Relaxed point defects in CuTaS3 (Pnma)

Each is one defect in a periodic cell, named by the atoms that it adds and removes. Nearby atoms may have rearranged, and its site needn't be the most stable one. Unless it was free, the lattice is the bulk crystal's, which may come from another functional.

S in place of one Ta atom (Cu12S37Ta11, charge +1), loosely relaxed in r2SCAN+rVV10:
60
Lattice="9.4728 0 0 0 10.484 0 0 0 11.7379" pbc="T T T"
S 3.977 0.872 1.247
S 7.37 0.877 1.153
S 3.968 4.387 1.156
S 7.379 4.358 1.153
S 3.973 7.845 1.155
S 7.377 7.884 1.152
Ta 5.718 2.597 1.544
Ta 5.77 6.11 1.552
Ta 5.719 9.62 1.553
S 0.773 2.62 2.047
S 0.767 6.115 2.039
S 0.771 9.615 2.046
Cu 2.148 0.88 2.512
Cu 2.155 4.374 2.478
Cu 2.154 7.867 2.476
Cu 6.901 0.874 3.381
Cu 6.897 4.362 3.374
Cu 6.898 7.864 3.377
S 5.524 2.621 3.836
S 5.522 6.114 3.829
S 5.527 9.607 3.841
Ta 1.022 2.624 4.324
Ta 1.02 6.115 4.314
Ta 1.02 9.607 4.321
S 2.65 0.884 4.739
S 8.704 0.884 4.713
S 2.653 4.381 4.698
S 8.704 4.381 4.707
S 2.652 7.871 4.694
S 8.705 7.874 4.712
S 0.736 2.636 6.994
S 6.801 2.634 7.021
S 0.753 6.133 7.001
S 6.818 6.121 7.027
S 0.743 9.635 7.003
S 6.806 9.607 7.022
Ta 8.424 0.865 7.403
Ta 8.432 4.356 7.404
Ta 8.437 7.858 7.409
S 3.995 4.388 7.893
S 4.008 7.802 7.884
S 3.906 0.854 8.158
Cu 2.569 2.724 8.264
Cu 2.574 6.102 8.323
Cu 2.57 9.454 8.277
Cu 7.291 2.618 9.254
Cu 7.33 6.119 9.253
Cu 7.295 9.613 9.259
S 8.703 0.877 9.67
S 8.7 4.354 9.679
S 8.698 7.877 9.69
Ta 3.687 4.379 10.213
Ta 3.718 7.814 10.204
S 3.892 0.845 10.276
S 2.192 2.58 10.529
S 2.215 9.623 10.538
S 5.473 9.598 10.546
S 5.468 2.631 10.554
S 2.025 6.122 10.55
S 5.518 6.1 10.588

S in place of one Ta atom (Cu12S37Ta11, charge -1), loosely relaxed in r2SCAN+rVV10:
60
Lattice="9.4728 0 0 0 10.484 0 0 0 11.7379" pbc="T T T"
S 7.384 4.334 1.142
S 3.976 4.374 1.139
S 3.981 7.868 1.138
S 7.385 7.909 1.142
S 3.979 0.876 1.233
S 7.371 0.88 1.17
Ta 5.808 6.118 1.5
Ta 5.7 2.584 1.57
Ta 5.701 9.647 1.572
S 0.782 6.11 2.031
S 0.788 2.605 2.053
S 0.786 9.614 2.052
Cu 2.169 0.868 2.535
Cu 2.17 4.363 2.48
Cu 2.171 7.86 2.479
Cu 6.908 0.87 3.391
Cu 6.903 4.37 3.36
Cu 6.901 7.854 3.361
S 5.508 6.111 3.784
S 5.529 2.629 3.852
S 5.528 9.596 3.852
Ta 1.021 2.62 4.329
Ta 1.021 6.105 4.307
Ta 1.018 9.59 4.328
S 8.713 0.876 4.713
S 2.66 4.371 4.699
S 8.713 4.374 4.701
S 2.659 7.857 4.697
S 8.711 7.861 4.7
S 2.651 0.871 4.756
S 0.776 2.612 7.013
S 6.848 2.614 7.027
S 0.778 6.108 7.001
S 6.84 6.103 7.026
S 0.777 9.596 7.012
S 6.848 9.593 7.019
Ta 8.489 0.865 7.413
Ta 8.477 4.366 7.423
Ta 8.478 7.854 7.422
S 3.998 4.391 7.925
S 3.986 7.869 7.921
S 4.026 0.887 8.054
Cu 2.574 2.697 8.324
Cu 2.59 6.127 8.331
Cu 2.573 9.579 8.335
Cu 7.314 2.608 9.249
Cu 7.292 6.116 9.248
Cu 7.308 9.611 9.241
S 8.728 0.869 9.679
S 8.694 4.364 9.693
S 8.698 7.863 9.695
S 4.168 0.873 10.064
Ta 3.608 4.371 10.211
Ta 3.61 7.87 10.206
S 2.1 2.688 10.544
S 2.001 6.124 10.537
S 5.514 9.627 10.543
S 5.511 2.615 10.553
S 5.491 6.115 10.614
S 2.087 9.531 10.555

Cu in place of one S atom (Cu13S35Ta12, charge +1), loosely relaxed in r2SCAN+rVV10:
60
Lattice="9.4728 0 0 0 10.484 0 0 0 11.7379" pbc="T T T"
S 3.956 4.35 1.113
S 3.955 7.862 1.113
S 3.94 0.867 1.204
S 7.364 0.864 1.152
S 7.376 4.37 1.16
S 7.374 7.842 1.161
Ta 5.753 2.624 1.547
Ta 5.722 6.098 1.541
Ta 5.756 9.579 1.546
S 0.759 2.618 2.037
S 0.766 6.116 2.024
S 0.753 9.61 2.041
Cu 2.121 0.871 2.511
Cu 2.153 4.364 2.467
Cu 2.152 7.868 2.47
Cu 6.889 0.863 3.376
Cu 6.884 4.362 3.38
Cu 6.878 7.849 3.38
S 5.5 2.611 3.815
S 5.479 6.102 3.81
S 5.495 9.599 3.815
Ta 0.998 2.626 4.315
Ta 1 6.117 4.296
Ta 0.996 9.609 4.319
S 2.632 0.884 4.729
S 8.693 0.893 4.719
S 2.631 4.388 4.687
S 8.697 4.375 4.718
S 2.629 7.871 4.69
S 8.684 7.887 4.722
S 0.821 2.62 7.046
S 6.814 2.645 7.015
S 6.825 6.123 7.012
S 0.747 6.154 7.011
S 0.774 9.644 7.038
S 6.749 9.701 7.031
Ta 8.49 0.914 7.409
Ta 8.482 4.387 7.415
Ta 8.428 7.892 7.401
S 3.929 4.247 7.855
S 3.922 7.943 7.87
Cu 4.878 0.661 8.018
Cu 2.795 2.229 8.303
Cu 2.602 6.094 8.289
Cu 2.725 9.898 8.325
Cu 7.314 2.633 9.237
Cu 7.309 6.131 9.226
Cu 7.293 9.69 9.241
S 8.723 0.908 9.69
S 8.696 4.388 9.691
S 8.661 7.904 9.671
Ta 3.716 4.349 10.118
Ta 3.691 7.841 10.139
Ta 3.715 0.854 10.424
S 2.086 2.573 10.494
S 2.078 6.079 10.507
S 5.48 6.091 10.543
S 2.074 9.602 10.519
S 5.504 2.594 10.561
S 5.5 9.578 10.578

Cu in place of one S atom (Cu13S35Ta12, charge +3), loosely relaxed in r2SCAN+rVV10:
60
Lattice="9.4728 0 0 0 10.484 0 0 0 11.7379" pbc="T T T"
S 7.339 0.871 1.117
S 3.949 4.341 1.103
S 7.376 4.38 1.118
S 7.373 7.845 1.115
S 3.95 7.886 1.107
S 3.903 0.876 1.394
Ta 5.773 2.658 1.549
Ta 5.714 6.106 1.515
Ta 5.772 9.556 1.547
S 0.678 2.634 1.996
S 0.742 6.106 1.994
S 0.683 9.581 1.998
Cu 2.114 4.347 2.438
Cu 2.112 7.864 2.438
Cu 1.982 0.867 2.481
Cu 6.878 0.866 3.348
Cu 6.879 4.38 3.342
Cu 6.877 7.833 3.339
S 5.512 2.626 3.803
S 5.461 6.106 3.778
S 5.511 9.588 3.801
Ta 0.955 2.63 4.276
Ta 0.985 6.102 4.267
Ta 0.954 9.579 4.278
S 2.575 0.871 4.68
S 8.649 0.874 4.713
S 2.605 4.36 4.659
S 8.654 4.381 4.699
S 2.603 7.862 4.659
S 8.651 7.851 4.698
S 0.706 2.599 6.937
S 0.707 9.63 6.939
S 0.747 6.117 6.985
S 6.776 6.114 7.007
S 6.736 2.624 7.062
S 6.728 9.62 7.056
Ta 8.395 0.886 7.364
Ta 8.434 4.408 7.366
Ta 8.416 7.857 7.36
S 3.966 4.359 7.887
S 3.964 7.891 7.891
Cu 2.296 3.005 8.348
Cu 2.568 6.127 8.332
Cu 2.294 9.244 8.371
Cu 5.83 0.898 8.87
Cu 7.308 6.123 9.218
Cu 7.467 2.678 9.283
Cu 7.444 9.59 9.281
S 8.814 0.883 9.641
S 8.762 4.433 9.649
S 8.743 7.832 9.641
Ta 3.697 4.392 10.178
Ta 3.698 7.837 10.182
S 2.086 2.536 10.505
S 5.484 2.574 10.48
S 5.493 6.104 10.533
S 5.476 9.636 10.478
S 2.088 9.658 10.541
S 2.062 6.101 10.558
Ta 3.731 0.871 10.852

Cu in place of one S atom (Cu13S35Ta12, charge +2, atomic moments summing to 0.7 μB), loosely relaxed in r2SCAN+rVV10:
60
Lattice="9.4728 0 0 0 10.484 0 0 0 11.7379" pbc="T T T"
S 7.353 0.872 1.114
S 3.945 4.34 1.106
S 7.377 4.381 1.11
S 7.376 7.848 1.108
S 3.946 7.886 1.114
S 3.905 0.873 1.394
Ta 5.772 2.656 1.53
Ta 5.708 6.109 1.496
Ta 5.769 9.563 1.532
S 0.677 2.634 2.001
S 0.735 6.108 2.002
S 0.682 9.584 2.007
Cu 2.111 4.35 2.444
Cu 2.109 7.866 2.445
Cu 1.985 0.87 2.488
Cu 6.878 0.866 3.337
Cu 6.874 4.381 3.328
Cu 6.872 7.836 3.327
S 5.509 2.626 3.791
S 5.456 6.107 3.767
S 5.508 9.591 3.792
Ta 0.949 2.629 4.281
Ta 0.98 6.103 4.276
Ta 0.95 9.581 4.286
S 2.573 0.873 4.687
S 8.645 0.874 4.711
S 2.602 4.36 4.664
S 8.648 4.38 4.693
S 2.601 7.864 4.664
S 8.645 7.853 4.694
S 0.705 2.601 6.938
S 0.706 9.628 6.945
S 0.744 6.117 6.986
S 6.769 6.11 7.006
S 6.734 2.618 7.062
S 6.729 9.618 7.063
Ta 8.401 0.881 7.376
Ta 8.433 4.401 7.369
Ta 8.415 7.847 7.364
S 3.963 4.357 7.881
S 3.964 7.902 7.89
Cu 2.569 6.13 8.334
Cu 2.292 3.008 8.352
Cu 2.285 9.236 8.381
Cu 5.854 0.892 8.873
Cu 7.305 6.117 9.215
Cu 7.468 2.68 9.283
Cu 7.456 9.578 9.284
S 8.815 0.882 9.644
S 8.767 4.43 9.644
S 8.75 7.818 9.638
Ta 3.709 4.384 10.18
Ta 3.715 7.856 10.189
S 2.082 2.54 10.503
S 5.491 2.583 10.485
S 5.494 6.111 10.538
S 5.495 9.635 10.486
S 2.062 9.666 10.545
S 2.068 6.112 10.553
Ta 3.746 0.852 10.845

Cu in place of one Ta atom (Cu13S36Ta11, charge -2, atomic moments summing to 1.6 μB), relaxed in r2SCAN+rVV10:
60
Lattice="9.4728 0 0 0 10.484 0 0 0 11.7379" pbc="T T T"
S 7.415 0.878 1.149
S 3.985 0.876 1.157
S 3.972 4.371 1.154
S 7.412 4.374 1.156
S 3.973 7.868 1.154
S 7.416 7.863 1.16
Ta 5.759 2.608 1.498
Ta 5.779 6.113 1.503
Ta 5.762 9.618 1.498
S 0.777 2.615 2.041
S 0.775 6.108 2.044
S 0.779 9.604 2.04
Cu 2.17 0.871 2.487
Cu 2.167 4.364 2.492
Cu 2.165 7.857 2.491
Cu 6.889 0.862 3.356
Cu 6.888 4.362 3.362
Cu 6.887 7.848 3.362
S 5.504 2.615 3.797
S 5.493 6.106 3.793
S 5.504 9.599 3.796
Ta 1.003 2.603 4.321
Ta 1 6.097 4.323
Ta 1.001 9.596 4.32
S 2.641 0.865 4.715
S 8.694 0.872 4.702
S 2.641 4.358 4.71
S 8.696 4.368 4.706
S 2.638 7.856 4.709
S 8.695 7.858 4.703
S 0.741 2.599 7.002
S 6.795 2.605 7.049
S 0.761 6.104 7.012
S 6.824 6.094 7.041
S 0.738 9.593 7.002
S 6.797 9.592 7.046
Ta 8.446 0.866 7.419
Ta 8.46 4.344 7.423
Ta 8.451 7.865 7.422
S 3.994 4.403 7.906
S 3.98 7.88 7.908
S 3.851 0.903 8.024
Cu 2.573 2.688 8.312
Cu 2.591 6.137 8.349
Cu 2.577 9.616 8.313
Cu 7.294 2.616 9.264
Cu 7.302 6.105 9.262
Cu 7.3 9.602 9.266
S 8.708 0.869 9.679
S 8.711 4.361 9.688
S 8.703 7.857 9.687
Ta 3.695 4.318 10.195
Ta 3.698 7.936 10.198
Cu 3.836 0.877 10.386
S 2.111 2.63 10.515
S 2.12 9.63 10.521
S 5.521 2.651 10.619
S 2.103 6.127 10.562
S 5.496 6.116 10.613
S 5.533 9.568 10.62

Cu in place of one Ta atom (Cu13S36Ta11, charge -1, atomic moments summing to 2.4 μB), loosely relaxed in r2SCAN+rVV10:
60
Lattice="9.4728 0 0 0 10.484 0 0 0 11.7379" pbc="T T T"
S 3.973 4.368 1.146
S 3.987 0.87 1.156
S 7.413 0.875 1.157
S 7.409 4.364 1.154
S 3.975 7.863 1.152
S 7.412 7.864 1.16
Ta 5.759 2.602 1.511
Ta 5.784 6.108 1.505
Ta 5.767 9.616 1.514
S 0.778 2.619 2.031
S 0.779 6.113 2.036
S 0.779 9.605 2.035
Cu 2.171 0.873 2.481
Cu 2.168 4.366 2.484
Cu 2.168 7.86 2.487
Cu 6.886 0.867 3.366
Cu 6.887 4.363 3.362
Cu 6.887 7.853 3.368
S 5.5 2.617 3.801
S 5.494 6.107 3.789
S 5.502 9.599 3.804
Ta 1.002 2.615 4.308
Ta 1.001 6.109 4.313
Ta 1.004 9.607 4.31
S 2.639 0.878 4.708
S 8.694 0.879 4.701
S 2.637 4.369 4.704
S 8.696 4.379 4.702
S 2.636 7.867 4.706
S 8.698 7.867 4.708
S 0.735 2.619 6.993
S 6.804 2.631 7.036
S 0.767 6.121 7.016
S 6.824 6.114 7.029
S 0.742 9.626 7.004
S 6.805 9.602 7.036
Ta 8.434 0.874 7.414
Ta 8.459 4.363 7.419
Ta 8.453 7.867 7.421
S 3.985 4.362 7.906
S 3.988 7.885 7.924
S 3.891 0.872 8.034
Cu 2.578 2.64 8.302
Cu 2.609 6.123 8.347
Cu 2.571 9.594 8.333
Cu 7.295 2.622 9.259
Cu 7.294 6.112 9.253
Cu 7.292 9.609 9.262
S 8.706 0.874 9.674
S 8.705 4.367 9.688
S 8.693 7.863 9.689
Ta 3.682 4.307 10.211
Ta 3.68 7.928 10.232
Cu 3.858 0.853 10.393
S 2.126 2.595 10.525
S 5.523 2.637 10.611
S 2.091 6.107 10.563
S 5.491 6.109 10.604
S 2.102 9.608 10.554
S 5.526 9.578 10.617

Cu in place of one Ta atom (Cu13S36Ta11, charge -3, atomic moments summing to 0.9 μB), loosely relaxed in r2SCAN+rVV10:
60
Lattice="9.4728 0 0 0 10.484 0 0 0 11.7379" pbc="T T T"
S 3.997 0.872 1.12
S 7.442 0.881 1.122
S 7.429 4.374 1.131
S 3.971 4.38 1.162
S 3.983 7.871 1.161
S 7.449 7.851 1.159
Ta 5.774 2.603 1.457
Ta 5.794 6.111 1.485
Ta 5.795 9.607 1.463
S 0.798 9.607 2.049
S 0.795 2.607 2.059
S 0.787 6.105 2.058
Cu 2.208 0.864 2.497
Cu 2.175 4.359 2.519
Cu 2.177 7.853 2.511
Cu 6.895 0.863 3.322
Cu 6.896 4.356 3.335
Cu 6.897 7.846 3.351
S 5.506 2.611 3.757
S 5.504 6.102 3.777
S 5.508 9.602 3.764
Ta 1.007 2.597 4.341
Ta 0.999 6.098 4.344
Ta 1.002 9.608 4.335
S 2.661 0.859 4.727
S 8.687 0.864 4.693
S 2.655 4.354 4.728
S 8.694 4.358 4.702
S 2.647 7.853 4.723
S 8.695 7.855 4.702
S 0.735 2.586 7.006
S 6.78 2.598 7.038
S 0.762 6.097 7.021
S 6.817 6.094 7.031
S 0.741 9.594 7.005
S 6.789 9.587 7.044
Ta 8.441 0.857 7.411
Ta 8.454 4.332 7.41
Ta 8.458 7.859 7.408
S 3.972 4.392 7.94
S 3.988 7.878 7.912
S 3.837 0.919 8.061
Cu 2.531 2.706 8.346
Cu 2.583 9.601 8.321
Cu 2.59 6.146 8.366
Cu 7.292 6.112 9.249
Cu 7.259 2.618 9.254
Cu 7.316 9.584 9.255
S 8.688 0.874 9.675
S 8.687 4.357 9.676
S 8.72 7.846 9.674
Ta 3.636 4.331 10.233
Ta 3.719 7.964 10.209
Cu 3.788 0.888 10.393
S 2.121 9.645 10.528
S 5.482 2.638 10.611
S 2.023 2.721 10.552
S 5.493 6.106 10.612
S 2.092 6.183 10.579
S 5.576 9.52 10.636

Ta in place of one S atom (Cu12S35Ta13, charge +1), loosely relaxed in r2SCAN+rVV10:
60
Lattice="9.4728 0 0 0 10.484 0 0 0 11.7379" pbc="T T T"
S 3.92 4.345 1.079
S 3.918 7.89 1.083
S 3.898 0.878 1.248
S 7.315 0.871 1.175
S 7.328 4.361 1.159
S 7.329 7.878 1.158
Ta 5.7 6.112 1.511
Ta 5.697 2.616 1.584
Ta 5.69 9.6 1.591
S 0.715 6.106 2.026
S 0.707 2.605 2.053
S 0.699 9.614 2.061
Cu 2.074 0.863 2.536
Cu 2.108 4.351 2.457
Cu 2.097 7.865 2.46
Cu 6.856 0.868 3.405
Cu 6.829 4.373 3.379
Cu 6.835 7.848 3.379
S 5.463 2.62 3.845
S 5.422 6.113 3.779
S 5.465 9.599 3.848
Ta 0.964 2.618 4.332
Ta 0.954 6.107 4.302
Ta 0.965 9.607 4.342
S 2.606 0.878 4.741
S 2.599 4.382 4.676
S 8.644 4.352 4.721
S 2.596 7.855 4.677
S 8.645 7.889 4.725
S 8.646 0.885 4.759
S 0.819 2.622 7.042
S 0.741 6.113 7.019
S 6.837 6.12 6.985
S 0.809 9.63 7.043
S 6.707 9.677 7.146
S 6.687 2.569 7.164
Ta 8.545 0.899 7.448
Ta 8.474 4.319 7.4
Ta 8.484 7.867 7.391
S 3.941 4.233 7.838
S 3.942 7.987 7.826
Cu 2.87 2.178 8.241
Cu 2.63 6.114 8.246
Cu 2.873 10.035 8.225
Ta 5.417 0.862 8.495
Cu 7.271 6.141 9.187
Cu 7.404 9.612 9.345
Cu 7.392 2.635 9.364
S 8.795 0.884 9.743
S 8.688 4.418 9.681
S 8.71 7.834 9.68
Ta 3.664 4.375 10.103
Ta 3.674 7.878 10.094
Ta 3.535 0.846 10.509
S 1.999 2.635 10.454
S 5.463 2.555 10.514
S 2.052 6.116 10.461
S 5.449 6.094 10.519
S 1.979 9.557 10.488
S 5.464 9.637 10.493

Ta in place of one S atom (Cu12S35Ta13, charge +3), loosely relaxed in r2SCAN+rVV10:
60
Lattice="9.4728 0 0 0 10.484 0 0 0 11.7379" pbc="T T T"
S 3.899 4.34 1.065
S 3.906 7.886 1.066
S 3.852 0.871 1.248
S 7.266 0.871 1.2
S 7.29 4.353 1.172
S 7.293 7.866 1.18
Ta 5.663 2.627 1.625
Ta 5.661 6.106 1.551
Ta 5.669 9.585 1.63
S 0.642 2.619 2.03
S 0.694 6.108 1.989
S 0.65 9.604 2.031
Cu 2.069 4.343 2.422
Cu 2.073 7.87 2.421
Cu 1.997 0.871 2.486
Cu 6.815 0.867 3.434
Cu 6.819 4.376 3.401
Cu 6.815 7.836 3.408
S 5.402 6.104 3.814
S 5.443 2.629 3.875
S 5.445 9.588 3.88
Ta 0.933 2.618 4.301
Ta 0.942 6.111 4.257
Ta 0.936 9.605 4.304
S 2.568 4.376 4.644
S 2.569 7.858 4.642
S 2.566 0.878 4.69
S 8.632 4.36 4.741
S 8.634 7.877 4.739
S 8.616 0.878 4.768
S 0.801 2.603 7.046
S 0.779 6.109 7.011
S 6.855 6.13 7.017
S 0.809 9.638 7.049
S 6.71 2.614 7.155
S 6.733 9.618 7.151
Ta 8.527 0.879 7.437
Ta 8.494 4.377 7.396
Ta 8.535 7.834 7.399
S 3.964 4.254 7.823
S 3.96 7.986 7.815
Cu 2.911 2.207 8.233
Cu 2.655 6.114 8.233
Cu 2.971 10.075 8.222
Ta 5.624 0.861 8.598
Cu 7.317 6.118 9.227
Cu 7.436 2.706 9.367
Cu 7.452 9.518 9.358
S 8.764 4.431 9.689
S 8.785 7.797 9.698
S 8.717 0.877 9.752
Ta 3.683 4.4 10.086
Ta 3.694 7.847 10.078
S 2.019 2.638 10.444
S 2.067 6.116 10.447
S 2.024 9.571 10.438
Ta 3.524 0.874 10.547
S 5.472 2.555 10.482
S 5.467 6.106 10.516
S 5.491 9.65 10.505

Ta in place of one S atom (Cu12S35Ta13, charge +5), loosely relaxed in r2SCAN+rVV10:
60
Lattice="9.4728 0 0 0 10.484 0 0 0 11.7379" pbc="T T T"
S 3.907 0.829 1.028
S 3.868 4.328 1.067
S 3.872 7.849 1.081
S 7.27 7.819 1.242
S 7.291 0.872 1.298
S 7.258 4.297 1.347
Ta 5.644 2.554 1.544
Ta 5.616 6.088 1.576
Ta 5.649 9.551 1.585
Cu 1.943 0.7 1.958
S 0.68 6.073 1.981
S 0.55 9.525 2.039
S 0.743 2.509 2.125
Cu 2.06 4.321 2.364
Cu 2.054 7.839 2.413
Cu 6.639 7.81 3.422
Cu 6.752 0.868 3.501
Cu 6.559 4.275 3.51
S 5.251 6.086 3.841
S 5.317 9.597 3.853
S 5.18 2.478 4.005
Ta 0.896 6.101 4.257
Ta 0.648 9.301 4.32
Ta 0.755 2.825 4.37
S 2.64 4.521 4.592
S 2.531 7.945 4.631
S 8.72 0.891 4.729
S 8.542 4.45 4.658
S 8.476 7.746 4.67
Ta 3.466 2.714 5.916
S 1.017 2.499 6.898
S 0.853 9.57 6.946
S 0.835 6.083 6.965
S 6.974 2.606 7.057
S 6.901 6.099 7.102
S 6.889 9.556 7.087
Ta 8.5 0.783 7.412
Ta 8.536 4.421 7.424
Ta 8.576 7.852 7.49
S 4.035 0.939 7.659
S 4.015 4.317 7.668
S 4.094 7.835 7.819
Cu 2.699 6.074 8.237
Cu 2.742 9.626 8.22
Cu 2.636 2.621 8.447
Cu 7.476 2.613 9.28
Cu 7.43 6.079 9.308
Cu 7.429 9.612 9.302
S 8.842 0.859 9.679
S 8.853 4.354 9.687
S 8.8 7.849 9.747
Ta 3.81 7.843 10.091
Ta 3.863 0.825 10.158
Ta 3.83 4.372 10.22
S 2.171 6.061 10.438
S 2.184 9.609 10.411
S 2.198 2.572 10.571
S 5.614 2.592 10.606
S 5.572 6.064 10.564
S 5.58 9.577 10.56

Ta in place of one S atom (Cu12S35Ta13, charge +7), loosely relaxed in r2SCAN+rVV10:
60
Lattice="9.4728 0 0 0 10.484 0 0 0 11.7379" pbc="T T T"
S 7.505 0.882 1.015
S 7.519 4.386 1.068
S 7.512 7.871 1.058
S 4.053 4.358 1.233
S 4.052 7.898 1.238
Ta 5.912 2.692 1.297
Ta 5.899 9.538 1.299
S 4.021 0.894 1.471
Ta 5.811 6.11 1.484
S 0.925 6.116 2.14
S 0.935 2.595 2.215
S 0.931 9.638 2.209
Cu 2.283 4.363 2.612
Cu 2.28 7.868 2.615
Cu 2.269 0.872 2.803
Cu 7.173 0.873 3.231
Cu 7.022 4.373 3.293
Cu 7.025 7.853 3.284
S 5.686 2.584 3.75
S 5.638 6.115 3.76
S 5.685 9.64 3.751
Ta 1.156 6.119 4.409
Ta 1.11 2.748 4.482
Ta 1.096 9.485 4.476
S 8.883 0.877 4.72
S 8.775 4.369 4.675
S 8.765 7.85 4.674
S 2.787 4.403 4.867
S 2.782 7.835 4.868
S 2.938 0.862 5.04
Ta 5.349 0.869 5.365
S 6.578 2.53 6.858
S 6.639 6.095 6.867
S 6.548 9.693 6.874
S 0.626 9.582 7.046
S 0.652 2.614 7.054
S 0.634 6.112 7.092
Ta 8.403 0.872 7.316
Ta 8.31 4.428 7.293
Ta 8.282 7.798 7.291
S 3.841 4.36 8.023
S 3.809 7.898 8.028
Cu 2.182 3.014 8.532
Cu 2.442 6.119 8.488
Cu 2.132 9.225 8.561
Cu 7.136 2.563 9.107
Cu 7.124 6.107 9.113
Cu 7.126 9.674 9.105
S 8.565 0.872 9.576
S 8.472 4.338 9.562
S 8.453 7.893 9.557
Ta 3.619 4.403 10.312
Ta 3.604 7.849 10.315
S 5.416 2.539 10.535
S 5.405 9.673 10.532
S 5.427 6.117 10.571
S 1.995 2.566 10.697
S 1.983 6.104 10.73
S 1.991 9.653 10.731
Ta 3.627 0.883 10.965

Ta in place of one S atom (Cu12S35Ta13, charge -1), loosely relaxed in r2SCAN+rVV10:
60
Lattice="9.4728 0 0 0 10.484 0 0 0 11.7379" pbc="T T T"
Ta 3.481 2.168 0.809
S 7.434 0.875 1.138
S 7.599 4.648 1.138
S 4.054 4.516 1.204
S 3.938 7.94 1.154
S 7.307 8.182 1.165
Ta 6.105 2.778 1.457
Ta 5.902 6.331 1.49
Ta 5.435 9.945 1.515
S 1.205 2.379 2.02
S 0.813 6.034 2.086
S 0.888 9.566 2.097
Cu 2.577 0.537 2.594
Cu 2.253 4.336 2.565
Cu 2.191 7.766 2.566
Cu 6.994 4.566 3.349
Cu 6.906 0.958 3.355
Cu 6.839 8.068 3.371
S 5.581 2.779 3.692
S 5.545 6.255 3.77
S 5.389 9.807 3.796
Ta 1.106 2.517 4.395
Ta 1.013 6.068 4.376
Ta 1.01 9.556 4.383
S 8.728 0.845 4.675
S 8.767 4.253 4.697
S 8.688 7.813 4.699
S 2.69 4.32 4.789
S 2.663 7.788 4.774
S 2.691 0.771 4.868
S 6.786 2.533 7.01
S 0.724 6.036 7.035
S 6.781 6.016 6.983
S 0.726 9.531 7.04
S 6.779 9.551 7.004
S 0.77 2.542 7.058
Ta 8.448 0.795 7.404
Ta 8.429 4.277 7.396
Ta 8.405 7.786 7.372
S 3.93 0.8 7.874
S 3.941 7.761 7.939
S 3.967 4.313 8.022
Cu 2.546 9.515 8.323
Cu 2.599 2.557 8.42
Cu 2.513 6.04 8.385
Cu 7.228 2.529 9.244
Cu 7.273 6.032 9.196
Cu 7.293 9.524 9.211
S 8.635 0.805 9.686
S 8.621 4.269 9.68
S 8.656 7.771 9.654
Ta 3.727 0.611 10.163
Ta 3.675 7.766 10.221
Ta 3.67 4.423 10.297
S 1.997 9.543 10.545
S 2.017 2.545 10.607
S 1.96 6.105 10.595
S 5.499 6.139 10.596
S 5.489 9.576 10.568
S 5.34 2.578 10.729

Ta in place of one S atom (Cu12S35Ta13, charge +2, atomic moments summing to 0.7 μB), loosely relaxed in r2SCAN+rVV10:
60
Lattice="9.4728 0 0 0 10.484 0 0 0 11.7379" pbc="T T T"
S 3.91 4.341 1.073
S 3.913 7.888 1.073
S 3.88 0.875 1.243
S 7.291 0.871 1.185
S 7.309 4.357 1.171
S 7.309 7.873 1.176
Ta 5.681 6.108 1.534
Ta 5.68 2.621 1.607
Ta 5.679 9.595 1.611
S 0.682 2.612 2.039
S 0.703 6.111 2.008
S 0.678 9.613 2.043
Cu 2.088 4.353 2.443
Cu 2.086 7.87 2.44
Cu 2.044 0.868 2.512
Cu 6.833 0.867 3.416
Cu 6.82 4.374 3.395
Cu 6.818 7.844 3.401
S 5.408 6.108 3.799
S 5.45 2.623 3.861
S 5.449 9.597 3.864
Ta 0.95 2.618 4.313
Ta 0.947 6.112 4.279
Ta 0.95 9.608 4.319
S 2.585 0.88 4.718
S 2.582 4.383 4.663
S 8.638 4.358 4.731
S 2.581 7.858 4.66
S 8.637 7.884 4.733
S 8.631 0.885 4.76
S 0.814 2.621 7.038
S 0.762 6.115 7.02
S 6.844 6.123 7.011
S 0.802 9.627 7.037
S 6.703 2.587 7.166
S 6.727 9.662 7.155
Ta 8.487 4.353 7.403
Ta 8.505 7.843 7.402
Ta 8.555 0.896 7.45
S 3.955 4.236 7.827
S 3.959 7.984 7.816
Cu 2.894 2.181 8.227
Cu 2.651 6.112 8.239
Cu 2.889 10.028 8.221
Ta 5.474 0.868 8.533
Cu 7.302 6.123 9.217
Cu 7.413 2.661 9.369
Cu 7.423 9.589 9.357
S 8.787 0.885 9.747
S 8.73 4.416 9.689
S 8.738 7.827 9.693
Ta 3.676 4.38 10.092
Ta 3.69 7.86 10.082
S 2.012 2.637 10.441
Ta 3.527 0.854 10.516
S 5.47 2.547 10.495
S 2.065 6.113 10.45
S 5.463 6.096 10.519
S 2.001 9.555 10.452
S 5.473 9.648 10.497

Ta in place of one S atom (Cu12S35Ta13, charge +6, atomic moments summing to 0.7 μB), loosely relaxed in r2SCAN+rVV10:
60
Lattice="9.4728 0 0 0 10.484 0 0 0 11.7379" pbc="T T T"
S 7.514 0.881 1.01
S 7.527 4.389 1.069
S 7.525 7.865 1.065
S 4.059 4.358 1.226
S 4.058 7.894 1.231
Ta 5.912 2.679 1.312
Ta 5.905 9.547 1.31
S 4.017 0.89 1.482
Ta 5.838 6.111 1.481
S 0.93 6.114 2.137
S 0.94 2.593 2.214
S 0.934 9.638 2.204
Cu 2.291 4.36 2.615
Cu 2.285 7.869 2.614
Cu 2.268 0.87 2.822
Cu 7.173 0.867 3.226
Cu 7.019 4.369 3.288
Cu 7.017 7.859 3.283
S 5.687 2.581 3.744
S 5.677 9.64 3.746
S 5.633 6.113 3.753
Ta 1.152 6.119 4.406
Ta 1.104 2.746 4.481
Ta 1.088 9.488 4.473
S 8.873 0.878 4.72
S 8.774 4.376 4.671
S 8.762 7.85 4.67
S 2.784 4.402 4.867
S 2.777 7.837 4.866
S 2.876 0.863 5.064
Ta 5.302 0.873 5.35
S 6.596 2.526 6.867
S 6.624 6.1 6.869
S 6.57 9.703 6.878
S 0.623 9.575 7.045
S 0.646 2.627 7.054
S 0.621 6.112 7.078
Ta 8.406 0.875 7.327
Ta 8.286 4.421 7.287
Ta 8.263 7.81 7.284
S 3.834 4.36 8.021
S 3.806 7.892 8.026
Cu 2.182 3.005 8.533
Cu 2.427 6.117 8.486
Cu 2.133 9.225 8.559
Cu 7.148 2.565 9.108
Cu 7.123 6.11 9.111
Cu 7.134 9.676 9.107
S 8.462 7.891 9.55
S 8.583 0.873 9.587
S 8.478 4.345 9.557
Ta 3.62 4.394 10.311
Ta 3.606 7.848 10.314
S 5.427 2.544 10.536
S 5.415 9.669 10.537
S 5.427 6.116 10.572
S 2.006 2.561 10.7
S 1.985 6.104 10.729
S 2.006 9.66 10.726
Ta 3.657 0.884 10.978
